Relaxed crystal structures

TiTaCo2 (Fm-3m), relaxed in PBE:
{"group": "Fm-3m", "cell": {"a": 6.062}, "sites": [["Ta", "4a", 0, 0, 0], ["Ti", "4b", 0.5, 0.5, 0.5], ["Co", "8c", 0.25, 0.25, 0.25]]}

Ta2VCo3 (R-3m), relaxed in PBE:
{"group": "R-3m", "cell": {"a": 4.896, "c": 11.455}, "sites": [["Ta", "6c", 0, 0, 0.3734], ["V", "3a", 0, 0, 0], ["Co", "9d", 0.5, 0, 0.5]]}

Sc3TaCo4 (Im-3m), relaxed in PBE:
{"group": "Im-3m", "cell": {"a": 6.218}, "sites": [["Ta", "2a", 0, 0, 0], ["Sc", "6b", 0, 0.5, 0.5], ["Co", "8c", 0.25, 0.25, 0.25]]}

Ta2MoCo3 (R-3m), relaxed in PBE:
{"group": "R-3m", "cell": {"a": 4.921, "c": 11.825}, "sites": [["Ta", "6c", 0, 0, 0.375], ["Mo", "3a", 0, 0, 0], ["Co", "9d", 0.5, 0, 0.5]]}

TiTa2Co3 (R-3m), relaxed in PBE:
{"group": "R-3m", "cell": {"a": 4.962, "c": 11.504}, "sites": [["Ta", "6c", 0, 0, 0.3734], ["Ti", "3a", 0, 0, 0], ["Co", "9d", 0.5, 0, 0.5]]}
